Relaxed structures: Fd-3m ZnGa2O4(100) on Pm-3m KTaO3(100)

1 cell of ZnGa2O4(100) on 2 of KTaO3(100), with [01-1] along [011]; the film is strained by −4.3% and −4.3% in the plane and +5.2% along its normal. The learned potential PET-MAD placed the film on the substrate, for up to three pairs of terminations. DFT then relaxed up to 6 Å on each side of the interface, with the rest of the substrate held and the rest of the film rigid, and the same atoms of each slab alone.

The interface (18 Ga, 10 K, 66 O, 10 Ta and 9 Zn atoms), relaxed in r2SCAN+rVV10:
113
Lattice="3.982 3.982 0 -3.982 3.982 0 0 0 53.76" pbc="T T F"
K 3.977 3.984 6.508
O -1.988 5.972 6.652
Ta -1.99 5.973 8.432
O -0.054 1.966 8.57
O -2.013 3.926 8.572
O 2.012 4.031 8.575
O 0.053 5.991 8.575
Ta -1.99 1.99 8.847
K 0 3.981 10.645
K -3.981 3.98 10.669
O -1.991 5.971 10.739
O 1.992 5.971 10.692
Ta -1.991 1.991 12.7
O 0 1.991 12.7
Ta 1.991 1.991 12.7
O -1.991 3.982 12.7
O 1.991 3.982 12.7
O 0 5.973 12.7
K 0 0 14.691
O -1.991 1.991 14.691
O 1.991 1.991 14.691
K 0 3.982 14.691
Ta -1.991 1.991 16.683
O 0 1.991 16.683
Ta 1.991 1.991 16.683
O -1.991 3.982 16.683
O 1.991 3.982 16.683
O 0 5.973 16.683
K 0 0 18.674
O -1.991 1.991 18.674
O 1.991 1.991 18.674
K 0 3.982 18.674
Ta -1.991 1.991 20.665
O 0 1.991 20.665
Ta 1.991 1.991 20.665
O -1.991 3.982 20.665
O 1.991 3.982 20.665
O 0 5.973 20.665
K -0.023 3.973 22.643
O -1.975 2.019 22.661
O -1.985 5.954 22.651
K -0.009 7.949 22.67
O 1.991 3.992 24.496
Ta 1.91 1.955 24.628
Ta 1.92 5.911 24.634
O 0.026 5.963 24.628
O 0.009 2.022 24.662
O -1.96 3.989 24.691
K -0.156 4.047 26.513
O 2.128 2.353 26.585
O 2.082 5.511 26.707
O -3.271 3.893 27.311
Ga 2.89 3.903 27.316
Zn 1.282 1.57 28.251
Ga -2.261 2.661 28.37
O -0.387 2.449 28.752
O 2.004 3.62 28.99
O 0.261 5.837 29.152
Ga 0.195 4.059 29.539
O -1.917 4.252 29.541
Zn -0.886 6.846 30.428
O -1.849 2.038 31.45
O 0.043 3.842 31.402
Ga -1.99 3.918 31.454
Ga -0.022 1.935 31.706
O -3.913 3.985 31.7
O -2.034 5.861 31.72
Zn 1.108 4.947 32.66
O 0.119 1.847 33.611
O -1.981 3.954 33.61
Ga -1.927 5.887 33.765
Ga 0.064 7.879 33.765
O 2.11 3.838 33.919
O 0.01 5.947 33.92
Zn -0.932 2.9 34.859
O -1.868 5.941 35.801
O 0.006 7.824 35.799
Ga 2.055 3.896 35.953
Ga 0.064 5.887 35.955
O 0.122 3.951 36.107
O 1.997 5.833 36.108
Zn -2.925 4.892 37.049
O 2.001 3.954 37.988
O 0.119 5.829 37.989
Ga 0.064 3.897 38.142
Ga 2.055 5.887 38.142
O 0.01 1.965 38.298
O -1.872 3.838 38.297
Zn -0.932 6.882 39.237
O -1.868 1.959 40.178
O 0.006 3.842 40.177
Ga 0.064 1.905 40.333
Ga -1.927 3.896 40.331
O -3.86 3.951 40.485
O -1.985 5.833 40.486
Zn 1.01 4.939 41.415
O 0.115 1.83 42.373
O -1.981 3.947 42.367
Ga -1.919 5.894 42.514
Ga 0.089 7.854 42.505
O 2.14 3.892 42.606
O -0.002 5.97 42.693
Zn -1.047 2.793 43.614
O 2.034 2.051 44.46
Ga 2.016 4.015 44.52
O 0.123 3.878 44.779
O -0.063 7.826 44.785
O 1.837 5.834 44.949
Ga -0.086 5.87 44.959
Zn 1.051 1.118 45.912
Ga -0.421 3.523 46.616
O -0.989 5.19 46.682
O 0.081 2.02 47.245

The strained slab of Fd-3m ZnGa2O4(100) alone (18 Ga, 36 O and 9 Zn atoms), relaxed in r2SCAN+rVV10:
63
Lattice="3.982 3.982 0 -3.982 3.982 0 0 0 34.56" pbc="T T F"
O 2.037 2.248 6.805
Zn 0.462 1.692 7.517
O -3.533 3.792 7.686
Ga 2.879 2.942 8.158
O -0.618 2.734 8.663
Ga -2.394 3.068 8.94
O 0.131 5.983 9.513
O 1.922 3.726 9.562
Ga 0.096 4.111 9.831
O -1.902 4.355 10.142
Zn 2.935 2.957 11.019
O 0.082 3.822 11.788
O -1.826 2.025 11.94
Ga -1.953 3.911 11.988
Ga 0.006 1.942 12.223
O -3.893 3.986 12.215
O -2.013 5.855 12.299
Zn 1.099 4.924 13.134
O 0.129 1.842 14.125
O -1.97 3.949 14.124
Ga -1.917 5.882 14.279
Ga 0.074 7.873 14.279
O 2.12 3.832 14.433
O 0.021 5.941 14.434
Zn -0.922 2.895 15.373
O -1.858 5.936 16.315
O 0.016 7.819 16.313
Ga 2.065 3.89 16.467
Ga 0.075 5.882 16.469
O 0.133 3.945 16.621
O 2.007 5.827 16.622
Zn -2.914 4.886 17.563
O 2.012 3.949 18.502
O 0.129 5.824 18.503
Ga 0.074 3.891 18.656
Ga 2.065 5.882 18.656
O 0.021 1.959 18.812
O -1.862 3.832 18.811
Zn -0.922 6.877 19.751
O -1.858 1.954 20.693
O 0.016 3.837 20.691
Ga 0.075 1.9 20.847
Ga -1.917 3.89 20.845
O -3.849 3.945 20.999
O -1.975 5.827 21
Zn 1.021 4.934 21.929
O 0.125 1.824 22.887
O -1.971 3.942 22.881
Ga -1.909 5.889 23.028
Ga 0.099 7.849 23.019
O 2.151 3.887 23.121
O 0.008 5.964 23.207
Zn -1.036 2.788 24.128
O 2.045 2.045 24.974
Ga 2.026 4.009 25.035
O 0.134 3.872 25.293
O -0.053 7.821 25.3
O 1.847 5.829 25.463
Ga -0.075 5.865 25.473
Zn 1.062 1.113 26.426
Ga -0.41 3.518 27.13
O -0.979 5.185 27.197
O 0.091 2.015 27.759

The interface (18 Ga, 10 K, 66 O, 10 Ta and 9 Zn atoms), relaxed in r2SCAN+rVV10:
113
Lattice="3.982 3.982 0 -3.982 3.982 0 0 0 53.76" pbc="T T F"
K 3.977 3.984 6.516
O -1.988 5.972 6.659
Ta -1.99 5.973 8.44
O -0.054 1.966 8.577
O -2.013 3.926 8.58
O 2.012 4.031 8.583
O 0.053 5.991 8.583
Ta -1.99 1.99 8.854
K -3.981 3.98 10.676
K 0 3.981 10.652
O -1.991 5.971 10.747
O 1.992 5.971 10.699
Ta -1.991 1.991 12.708
O 0 1.991 12.708
Ta 1.991 1.991 12.708
O -1.991 3.982 12.708
O 1.991 3.982 12.708
O 0 5.973 12.708
K 0 0 14.699
O -1.991 1.991 14.699
O 1.991 1.991 14.699
K 0 3.982 14.699
Ta -1.991 1.991 16.69
O 0 1.991 16.69
Ta 1.991 1.991 16.69
O -1.991 3.982 16.69
O 1.991 3.982 16.69
O 0 5.973 16.69
K 0 0 18.681
O -1.991 1.991 18.681
O 1.991 1.991 18.681
K 0 3.982 18.681
Ta -1.991 1.991 20.672
O 0 1.991 20.672
Ta 1.991 1.991 20.672
O -1.991 3.982 20.672
O 1.991 3.982 20.672
O 0 5.973 20.672
K 0.028 3.957 22.649
O 1.948 2.032 22.652
K -3.978 3.979 22.673
O 2.01 5.949 22.677
O -1.973 3.989 24.46
Ta -1.894 5.903 24.59
O -0.023 5.954 24.553
Ta -1.941 1.955 24.688
O 1.933 3.976 24.701
O -0.012 1.958 24.77
O -2.349 2.487 26.584
K 0.247 3.734 26.61
O -1.859 5.527 26.675
Ga -2.951 4.154 27.191
O 3.204 4.023 27.292
Zn -0.578 6.082 28.103
Ga 2.652 4.906 28.892
O 0.78 0.995 29.093
O -1.17 2.797 29.124
O 0.702 4.833 29.102
Ga 0.636 2.873 29.56
O 2.56 3.045 29.588
Zn -2.177 3.927 30.388
O 0.733 3.1 31.44
O 2.603 4.964 31.37
Ga 2.727 3.067 31.521
Ga 0.738 5.039 31.562
O -1.195 5.083 31.655
O 0.676 6.967 31.67
Zn -0.341 1.993 32.629
O 2.759 2.984 33.557
O 0.659 5.091 33.556
Ga -1.278 5.034 33.711
Ga 0.713 7.024 33.711
O 0.768 0.993 33.865
O -1.331 3.102 33.866
Zn 1.708 4.037 34.805
O -1.336 4.979 35.745
O 0.772 7.079 35.747
Ga 0.713 1.051 35.899
Ga -1.277 3.042 35.901
O 0.655 2.988 36.054
O 2.762 5.088 36.053
Zn -0.284 6.029 36.995
O 0.659 1.109 37.934
O -1.223 2.984 37.935
Ga 0.713 3.042 38.088
Ga 2.704 5.034 38.088
O 2.651 3.102 38.244
O 0.768 4.975 38.243
Zn -2.274 4.037 39.183
O 0.772 3.097 40.124
O 2.646 4.979 40.123
Ga 2.705 3.042 40.279
Ga 0.713 5.033 40.277
O -1.22 5.088 40.431
O 0.655 6.97 40.432
Zn -0.339 2.101 41.358
O 2.762 2.967 42.332
O 0.658 5.084 42.308
Ga -1.262 5.009 42.45
O 0.776 1.02 42.536
Ga 0.73 7.013 42.473
O -1.349 3.126 42.635
Zn 1.609 3.971 43.571
Ga 0.626 1.167 44.428
O 0.718 7.162 44.469
O -1.416 5.022 44.648
O 0.53 2.979 44.839
O 2.734 5.038 44.782
Ga -1.368 3.097 44.975
Zn -0.57 6.393 45.721
Ga 2.423 4.922 46.724
O -1.872 2.658 46.772
O 2.784 3.313 47.213

The strained slab of Fd-3m ZnGa2O4(100) alone (18 Ga, 36 O and 9 Zn atoms), relaxed in r2SCAN+rVV10:
63
Lattice="3.982 3.982 0 -3.982 3.982 0 0 0 33.6" pbc="T T F"
O -1.398 5.021 6.608
O 3.379 3.979 7.16
Ga -2.909 4.53 7.226
Zn -0.51 6.025 7.925
O -1.251 2.824 8.893
Ga 2.696 4.883 8.88
O 0.707 1.111 9.056
O 0.739 4.909 9.07
Ga 0.568 3.003 9.324
O 2.533 3.02 9.383
Zn -2.193 3.927 10.227
O 2.601 4.965 11.147
O 0.695 3.127 11.234
Ga 2.674 3.051 11.325
Ga 0.715 5.061 11.332
O -1.227 5.086 11.471
O 0.639 6.974 11.474
Zn -0.352 2 12.424
O 2.738 2.986 13.354
O 0.639 5.093 13.354
Ga -1.298 5.036 13.508
Ga 0.692 7.026 13.508
O 0.747 0.994 13.662
O -1.352 3.103 13.663
Zn 1.688 4.039 14.603
O -1.357 4.981 15.542
O 0.751 7.08 15.544
Ga 0.693 1.052 15.697
Ga -1.298 3.044 15.698
O 0.634 2.989 15.851
O 2.742 5.089 15.851
Zn -0.305 6.031 16.792
O 0.639 1.111 17.732
O -1.244 2.986 17.732
Ga 0.692 3.044 17.886
Ga 2.684 5.036 17.886
O 2.63 3.103 18.041
O 0.747 4.976 18.04
Zn -2.294 4.039 18.98
O 0.751 3.098 19.922
O 2.625 4.981 19.92
Ga 2.684 3.044 20.076
Ga 0.693 5.034 20.074
O -1.24 5.089 20.228
O 0.634 6.971 20.229
Zn -0.36 2.102 21.156
O 2.742 2.969 22.129
O 0.638 5.085 22.105
Ga -1.282 5.011 22.247
O 0.756 1.022 22.333
Ga 0.709 7.015 22.271
O -1.369 3.128 22.432
Zn 1.589 3.973 23.368
Ga 0.605 1.169 24.225
O 0.698 7.164 24.266
O -1.437 5.024 24.445
O 0.509 2.981 24.636
O 2.713 5.04 24.579
Ga -1.388 3.099 24.772
Zn -0.59 6.395 25.518
Ga 2.402 4.924 26.522
O -1.892 2.659 26.569
O 2.763 3.315 27.01
